Relaxed structures from a DFT study of Zn on Ga's site at the Ga core of the 90° Shockley partial in GaAs (F-43m)

They can include metastable forms and reference structures, such as a clean host or a free molecule. Learned potentials proposed many of the starting structures, and made any amorphous part.

The defect in the dipole's cell (As288Ga287Zn, charge +1), relaxed in r2SCAN:
576
Lattice="19.6274 -19.6999 0.0151 21.968 19.6999 -0.0305 0 0 16.0337" pbc="T T T"
As 20.436 -16.828 0.017
Ga 22.725 -15.996 0.02
As 15.68 -13.536 0.013
As 22.621 -13.539 0.011
Ga 18.001 -12.714 0.014
Ga 24.898 -12.674 0.004
As 10.981 -10.253 0.024
As 17.969 -10.254 0.007
Ga 20.287 -9.438 0.005
As 20.325 -6.979 0
Ga 22.64 -6.153 -0.003
Ga 29.504 -6.198 0.015
Ga 8.598 -6.077 0.022
As 29.563 -3.741 0.008
As 8.55 -3.629 0.03
Ga 3.818 -2.872 0.023
Ga 1.119 0.414 0.03
Ga 14.423 0.639 -0.004
As 35.447 2.824 0.005
As 7.617 2.898 -0.005
Ga 23.473 3.712 -0.013
Ga 37.759 3.707 -0.009
As 30.602 6.106 0.031
As 16.69 6.176 -0.008
As 23.581 6.165 -0.007
Ga 18.997 6.982 -0.011
Ga 25.913 6.98 -0.001
Ga 32.94 6.959 0.001
As 12.134 9.414 -0.015
As 19.016 9.429 -0.003
As 25.949 9.439 -0.002
Ga 14.429 10.208 0.021
Ga 21.318 10.26 -0.009
Ga 28.276 10.266 0.012
As 21.281 12.715 -0.01
As 28.257 12.728 -0.001
Ga 16.69 13.463 -0.012
Ga 23.586 13.541 -0.011
As 23.478 15.997 -0.017
Ga 18.852 16.796 -0.019
As 3.466 -0.418 0.094
Ga 8.019 0.439 0.086
Ga 30.588 3.622 0.084
As 14.405 12.644 0.065
Ga 31.874 -3.015 0.213
As 32.432 -0.627 0.723
As 34.725 -0.618 1.742
Ga 11.049 0.669 1.726
As 12.23 -3.61 1.866
As 28.792 -0.474 1.943
Ga 24.328 0.43 1.924
As 16.985 -16.82 2.014
Ga 19.289 -15.988 2.02
As 19.17 -13.537 2.015
As 26.037 -13.495 1.996
Ga 14.473 -12.749 2.018
Ga 21.474 -12.716 2.013
As 14.466 -10.268 2.011
As 21.438 -10.261 2.006
As 28.3 -10.242 1.989
Ga 30.612 -9.503 1.998
Ga 9.817 -9.388 2.031
Ga 16.8 -9.443 2.014
Ga 23.737 -9.431 2.006
As 30.606 -7.078 2.004
As 16.842 -6.974 2.014
As 23.769 -6.979 2
As 9.829 -6.9 2.015
Ga 19.177 -6.162 2.005
Ga 26.071 -6.169 1.997
Ga 12.185 -6.069 1.967
As 5.027 -3.666 2.038
As 19.308 -3.699 2.005
As 26.167 -3.714 1.991
Ga 35.108 -3.037 2.007
Ga 14.622 -2.91 1.974
Ga 21.644 -2.863 1.992
Ga 28.471 -2.93 2.008
Ga 7.356 -2.809 2.037
As 15.078 -0.445 2.029
As 21.972 -0.414 1.974
Ga 17.441 0.414 1.987
Ga 39.278 0.428 1.975
As 4.24 2.87 2.01
As 17.691 2.865 1.988
As 24.634 2.875 1.979
As 10.891 3.056 1.954
Ga 34.158 3.573 2.009
Ga 20.013 3.698 1.987
Ga 27.01 3.673 1.993
Ga 6.483 3.768 1.98
Ga 13.2 3.788 2.018
As 27.087 6.14 1.997
As 34.101 6.072 1.996
As 13.253 6.212 1.991
As 20.119 6.151 1.995
Ga 29.437 6.945 2.04
Ga 8.686 7.032 1.952
Ga 15.561 6.974 2.005
Ga 22.433 6.988 1.996
As 15.574 9.41 2.02
As 22.47 9.444 1.998
As 29.463 9.43 2.015
Ga 17.866 10.234 2.003
Ga 24.788 10.272 2
As 17.83 12.681 2.004
As 24.764 12.732 1.997
Ga 20.117 13.519 1.995
Ga 27.084 13.571 2.001
As 20.006 15.973 1.985
Ga 22.288 16.812 1.984
As 21.965 19.269 1.991
Ga 32.891 -6.302 2.112
Ga 4.676 0.424 2.075
As 31.709 2.772 2.136
As 32.856 -3.872 2.237
As 7.075 -0.337 2.207
Ga 31.036 0.399 2.45
As 11.729 -0.419 3.791
Ga 11.17 -2.857 3.923
As 38.081 -0.433 3.917
Ga 27.647 0.408 3.897
Ga 35.697 0.413 3.881
As 20.44 -16.828 4.022
Ga 22.729 -15.996 4.03
As 15.677 -13.548 4.017
As 22.616 -13.546 4.019
Ga 17.999 -12.724 4.017
Ga 24.901 -12.715 4.017
As 10.981 -10.267 4.028
As 17.972 -10.266 4.012
As 24.861 -10.271 4.009
Ga 27.153 -9.468 3.999
Ga 13.308 -9.406 4.014
Ga 20.289 -9.445 4.01
As 20.329 -6.987 4.003
As 27.157 -7.037 4.001
As 13.328 -6.924 3.996
Ga 29.467 -6.331 4.007
Ga 22.64 -6.155 4.001
Ga 15.678 -6.125 4.015
Ga 8.673 -6.021 4.028
As 29.462 -3.917 3.996
As 36.239 -3.77 4.03
As 15.782 -3.65 4.02
As 22.762 -3.699 3.993
As 8.681 -3.513 4.034
Ga 3.786 -2.881 4.025
Ga 18.157 -2.865 4.003
Ga 25.075 -2.873 3.99
As 3.458 -0.423 4.024
As 18.472 -0.413 4.033
As 25.347 -0.421 3.963
Ga 1.137 0.418 3.999
Ga 14.016 0.447 4.048
Ga 20.843 0.422 3.99
As 28.148 2.83 4.02
As 14.285 2.887 3.986
As 21.141 2.87 3.988
As 35.418 2.855 3.997
As 7.549 3.002 4.016
Ga 16.591 3.696 4
Ga 23.48 3.704 3.984
Ga 37.757 3.695 3.981
Ga 9.798 3.872 4.015
As 16.676 6.144 4.007
As 23.59 6.164 3.994
As 9.825 6.283 3.964
Ga 32.941 6.942 4.01
Ga 12.13 7.019 4.002
Ga 18.98 6.965 4
Ga 25.924 6.987 3.998
As 12.128 9.444 4.003
As 19.01 9.414 4.003
As 25.967 9.455 4
Ga 14.437 10.195 4.034
Ga 21.309 10.251 4.002
Ga 28.3 10.297 4.01
As 21.273 12.705 3.999
As 28.304 12.779 4.002
Ga 16.69 13.48 4.016
Ga 23.576 13.531 3.998
As 23.457 15.985 3.992
Ga 18.854 16.815 3.981
Ga 30.571 3.612 4.131
As 30.596 6.096 4.073
As 14.423 12.622 4.075
Ga 31.671 -3.043 4.24
Ga 8.055 0.614 4.324
As 31.156 -0.638 4.768
Ga 10.267 0.613 5.43
As 28.853 -0.621 5.756
As 34.782 -0.482 5.929
Ga 39.257 0.416 5.932
As 10.927 2.939 5.935
As 16.961 -16.83 6.019
Ga 19.273 -16.002 6.025
As 19.161 -13.547 6.024
As 26.033 -13.498 6.036
Ga 14.512 -12.712 6.024
Ga 21.466 -12.726 6.024
As 21.431 -10.271 6.016
As 14.488 -10.247 6.012
As 28.299 -10.238 6.008
Ga 30.606 -9.481 6.026
Ga 9.819 -9.401 6.033
Ga 16.817 -9.433 6.013
Ga 23.729 -9.442 6.011
As 30.604 -7.052 6.033
As 16.858 -6.971 6.003
As 23.756 -6.993 6.007
As 9.827 -6.911 6.034
Ga 19.189 -6.158 6.004
Ga 26.058 -6.197 6.006
Ga 12.176 -6.076 6.016
As 26.129 -3.752 6.003
As 4.999 -3.705 6.023
As 19.319 -3.7 5.994
As 12.224 -3.584 6.027
Ga 28.428 -3.025 5.98
Ga 21.652 -2.865 5.996
Ga 35.082 -2.945 6.017
Ga 7.306 -2.825 6.026
Ga 14.631 -2.802 6.043
As 21.968 -0.415 5.987
Ga 17.31 0.418 6.049
Ga 24.294 0.441 5.979
As 4.221 2.874 6.028
As 17.693 2.861 6.003
As 24.614 2.884 5.997
Ga 13.211 3.738 5.996
Ga 20.013 3.69 5.995
Ga 26.974 3.7 5.995
Ga 34.237 3.688 6.039
Ga 6.475 3.762 6.045
As 20.12 6.147 6.002
As 34.155 6.149 6.013
As 13.251 6.177 5.992
As 27.075 6.159 6.01
Ga 8.687 7.032 5.988
Ga 15.553 6.966 6.016
Ga 22.434 6.978 5.999
Ga 29.42 6.971 6.048
As 15.573 9.404 6.035
As 22.468 9.434 6.004
As 29.456 9.447 6.024
Ga 17.869 10.223 6.009
Ga 24.785 10.256 6.004
As 17.84 12.667 6.008
As 24.752 12.714 6.001
Ga 20.119 13.528 6.002
Ga 27.069 13.541 6.001
As 20.008 15.986 5.991
Ga 22.291 16.823 5.995
As 21.985 19.283 5.972
Ga 32.899 -6.29 6.089
As 6.743 -0.411 6.12
Ga 4.464 0.41 6.071
As 32.869 -3.857 6.17
As 14.915 -0.343 6.167
As 31.909 2.823 6.151
Ga 32.555 0.442 6.459
As 10.174 -0.399 7.697
Ga 10.812 -2.793 7.93
As 25.504 -0.417 7.92
Ga 27.899 0.421 7.888
Ga 35.937 0.389 7.885
As 20.426 -16.831 8.035
Ga 22.712 -15.997 8.039
As 15.682 -13.541 8.031
As 22.617 -13.54 8.03
Ga 18.003 -12.718 8.03
Ga 24.894 -12.675 8.026
As 10.982 -10.257 8.042
As 17.973 -10.259 8.021
As 24.874 -10.231 8.018
Ga 13.316 -9.427 8.019
Ga 20.29 -9.439 8.02
Ga 27.172 -9.419 8.009
As 13.357 -6.953 7.997
As 20.328 -6.98 8.012
As 27.198 -6.976 8.014
Ga 15.704 -6.151 8.008
Ga 22.643 -6.152 8.011
Ga 29.505 -6.197 8.03
Ga 8.599 -6.125 8.041
As 36.23 -3.795 8.004
As 8.502 -3.667 8.047
As 15.834 -3.691 7.995
As 22.768 -3.691 8.002
As 29.564 -3.741 8.024
Ga 3.815 -2.871 8.042
Ga 18.192 -2.876 8.001
Ga 25.086 -2.858 8
As 18.534 -0.429 7.984
As 38.235 -0.438 7.972
Ga 1.109 0.412 8.05
Ga 20.855 0.424 7.979
As 35.447 2.823 8.022
As 7.619 2.878 8.015
As 21.142 2.871 8
As 28.183 2.859 7.977
As 14.358 2.999 8.004
Ga 23.474 3.712 8.001
Ga 37.761 3.703 8.009
Ga 9.854 3.785 7.951
Ga 16.64 3.757 8.006
As 30.601 6.105 8.047
As 9.831 6.217 7.97
As 16.711 6.188 8.016
As 23.581 6.165 8.009
Ga 12.127 6.992 7.994
Ga 19.006 6.995 8.008
Ga 25.913 6.978 8.016
Ga 32.94 6.955 8.018
As 12.13 9.419 8.001
As 19.024 9.439 8.015
As 25.948 9.437 8.015
Ga 14.428 10.209 8.039
Ga 21.323 10.266 8.008
Ga 28.275 10.259 8.029
As 21.283 12.72 8.007
As 28.248 12.723 8.016
Ga 16.69 13.465 8.005
Ga 23.587 13.542 8.007
As 23.476 15.997 8
Ga 18.852 16.798 7.999
As 3.451 -0.42 8.115
Ga 7.885 0.395 8.109
Ga 30.587 3.621 8.1
As 14.404 12.646 8.082
Ga 31.875 -3.015 8.23
Ga 13.867 0.618 8.262
As 32.433 -0.626 8.741
Ga 11.637 0.615 9.345
As 34.726 -0.618 9.76
As 12.243 -3.571 9.874
Ga 24.338 0.431 9.933
As 10.965 2.941 9.924
As 16.984 -16.822 10.035
Ga 19.287 -15.989 10.041
As 19.169 -13.538 10.033
As 26.038 -13.504 10.012
Ga 14.474 -12.753 10.035
Ga 21.472 -12.716 10.032
As 14.469 -10.273 10.027
As 21.438 -10.261 10.024
As 28.298 -10.243 10.004
Ga 30.609 -9.5 10.014
Ga 16.804 -9.448 10.025
Ga 23.736 -9.428 10.023
As 30.604 -7.075 10.021
As 16.849 -6.981 10.02
As 23.767 -6.976 10.017
As 9.832 -6.9 10.04
Ga 19.182 -6.163 10.017
Ga 26.07 -6.164 10.015
Ga 12.183 -6.059 9.967
As 19.319 -3.702 10.01
As 26.165 -3.709 10.008
Ga 35.108 -3.037 10.024
Ga 21.652 -2.861 10.003
Ga 28.47 -2.929 10.024
Ga 14.683 -2.827 9.977
As 28.788 -0.472 9.958
As 15.222 -0.412 10.018
As 21.988 -0.412 9.971
Ga 17.507 0.413 10.012
Ga 39.283 0.427 9.998
As 4.231 2.868 10.026
As 17.721 2.868 10.004
As 24.637 2.877 9.995
Ga 34.157 3.572 10.026
Ga 20.025 3.703 10.007
Ga 27.011 3.675 10.009
Ga 6.479 3.754 9.989
Ga 13.203 3.833 9.971
As 27.089 6.142 10.014
As 34.101 6.071 10.014
As 13.269 6.247 10.012
As 20.13 6.156 10.011
Ga 8.687 7.031 9.961
Ga 15.573 6.992 10.017
Ga 22.439 6.991 10.014
As 15.582 9.424 10.037
As 22.474 9.447 10.015
As 29.465 9.432 10.034
Ga 17.873 10.244 10.02
Ga 24.79 10.273 10.018
As 17.834 12.689 10.021
As 24.765 12.732 10.015
Ga 20.12 13.524 10.013
Ga 27.085 13.567 10.026
As 20.008 15.977 10.002
Ga 22.29 16.814 10.003
As 21.974 19.272 10.021
Ga 9.821 -9.391 10.051
Ga 32.89 -6.3 10.129
As 5.03 -3.672 10.053
Ga 7.354 -2.804 10.105
Ga 4.648 0.42 10.106
Ga 29.438 6.946 10.058
As 31.708 2.772 10.153
As 32.855 -3.871 10.254
As 7.031 -0.348 10.256
Ga 31.033 0.399 10.466
As 11.76 -0.36 11.675
As 38.08 -0.432 11.937
Ga 27.645 0.409 11.915
Ga 35.697 0.414 11.898
As 14.295 2.877 11.948
Ga 9.832 3.835 11.928
As 20.442 -16.828 12.044
Ga 22.73 -15.997 12.048
As 15.677 -13.548 12.036
As 22.616 -13.546 12.037
Ga 17.999 -12.723 12.034
Ga 24.902 -12.715 12.027
As 10.982 -10.263 12.048
As 17.972 -10.265 12.029
As 24.861 -10.27 12.024
Ga 27.152 -9.467 12.013
Ga 13.308 -9.398 12.021
Ga 20.288 -9.444 12.027
As 20.328 -6.985 12.021
As 27.155 -7.036 12.018
As 13.33 -6.914 12
Ga 29.465 -6.331 12.025
Ga 22.639 -6.153 12.019
Ga 15.687 -6.138 12.018
As 29.46 -3.916 12.013
As 36.239 -3.769 12.048
As 15.806 -3.673 12.007
As 22.761 -3.696 12.011
Ga 3.793 -2.881 12.048
Ga 18.179 -2.874 12.011
Ga 25.074 -2.869 12.009
Ga 11.222 -2.775 11.955
As 18.578 -0.429 12.024
As 25.344 -0.417 11.981
Ga 1.148 0.419 12.034
Ga 14.057 0.414 11.973
Ga 20.91 0.423 12.009
As 28.148 2.831 12.037
As 21.157 2.875 12.008
As 35.417 2.855 12.015
As 7.568 2.993 12.016
Ga 16.589 3.694 11.995
Ga 23.49 3.71 12.005
Ga 37.756 3.695 12
As 16.684 6.144 12.017
As 23.597 6.169 12.012
As 9.834 6.259 11.955
Ga 32.941 6.945 12.028
Ga 12.127 7.03 12.006
Ga 18.985 6.967 12.013
Ga 25.929 6.992 12.016
As 19.013 9.417 12.018
As 12.126 9.453 12.021
As 25.972 9.46 12.018
Ga 14.437 10.199 12.048
Ga 21.312 10.254 12.019
Ga 28.305 10.304 12.03
As 21.276 12.708 12.016
As 28.313 12.787 12.023
Ga 16.69 13.482 12.033
Ga 23.579 13.533 12.016
As 23.462 15.987 12.008
Ga 18.855 16.816 11.999
Ga 8.684 -6.003 12.056
As 8.715 -3.496 12.066
As 3.475 -0.422 12.075
Ga 30.571 3.613 12.148
As 30.596 6.098 12.09
As 14.423 12.625 12.092
Ga 31.669 -3.042 12.257
Ga 8.078 0.605 12.337
As 31.153 -0.638 12.784
Ga 10.336 0.669 13.36
As 28.85 -0.621 13.774
As 34.779 -0.482 13.945
As 10.92 2.986 13.915
Ga 13.199 3.747 13.915
As 16.962 -16.828 14.038
Ga 19.275 -16 14.044
As 19.16 -13.545 14.042
As 26.039 -13.495 14.045
Ga 14.509 -12.706 14.039
Ga 21.466 -12.724 14.041
As 21.429 -10.269 14.034
As 14.485 -10.24 14.025
As 28.303 -10.244 14.017
Ga 30.607 -9.479 14.044
Ga 16.815 -9.432 14.031
Ga 23.728 -9.441 14.026
As 16.854 -6.972 14.02
As 23.754 -6.992 14.025
Ga 19.186 -6.161 14.024
Ga 26.057 -6.197 14.024
Ga 12.188 -6.039 14.016
As 26.126 -3.752 14.021
As 5.008 -3.696 14.038
As 19.32 -3.703 14.016
As 12.237 -3.567 14.042
Ga 28.426 -3.025 13.998
Ga 14.632 -2.905 14.032
Ga 21.654 -2.865 14.018
Ga 35.081 -2.945 14.034
As 15.08 -0.443 14.01
As 21.986 -0.417 14.024
Ga 17.449 0.417 14.014
Ga 24.306 0.442 14.009
Ga 39.256 0.417 13.951
As 4.238 2.877 14.042
As 17.696 2.867 14.007
As 24.619 2.886 14.019
Ga 20.021 3.697 14.011
Ga 26.978 3.703 14.014
Ga 6.491 3.768 14.037
As 13.256 6.183 13.997
As 20.123 6.151 14.017
As 27.078 6.163 14.028
As 34.155 6.151 14.03
Ga 8.695 7.023 13.976
Ga 15.555 6.97 14.017
Ga 22.438 6.981 14.016
As 15.575 9.406 14.049
As 22.47 9.437 14.021
As 29.461 9.453 14.042
Ga 17.871 10.223 14.023
Ga 24.787 10.26 14.022
As 17.841 12.667 14.025
As 24.757 12.718 14.018
Ga 20.12 13.528 14.018
Ga 27.075 13.549 14.022
As 20.009 15.985 14.008
Ga 22.293 16.823 14.012
As 21.983 19.282 13.994
Ga 9.821 -9.383 14.052
As 30.603 -7.051 14.052
As 9.838 -6.893 14.058
Ga 32.899 -6.289 14.106
Ga 7.329 -2.843 14.073
Ga 4.523 0.419 14.112
Ga 34.236 3.689 14.056
Ga 29.423 6.977 14.066
As 32.868 -3.857 14.187
As 6.822 -0.413 14.171
As 31.909 2.824 14.168
Ga 32.552 0.443 14.475
As 10.403 -0.367 15.71
As 25.506 -0.419 15.949
Ga 27.901 0.421 15.91
Ga 35.933 0.389 15.9
Ga 9.833 3.821 15.926
As 24.875 -10.231 16.033
Ga 13.314 -9.417 16.034
Ga 27.175 -9.427 16.021
As 27.199 -6.982 16.029
As 13.349 -6.947 16.011
Ga 15.698 -6.163 16.03
As 36.23 -3.797 16.021
As 15.83 -3.701 16.023
As 22.765 -3.692 16.026
Ga 18.187 -2.887 16.023
Ga 25.084 -2.86 16.021
Zn 10.868 -2.802 15.97
As 18.531 -0.436 16.021
As 38.229 -0.44 15.987
Ga 20.858 0.422 16.013
As 21.138 2.87 16.019
As 28.185 2.859 15.995
As 14.281 3.02 15.996
Ga 16.631 3.741 16.013
As 9.829 6.241 15.982
Ga 12.132 6.987 16.002
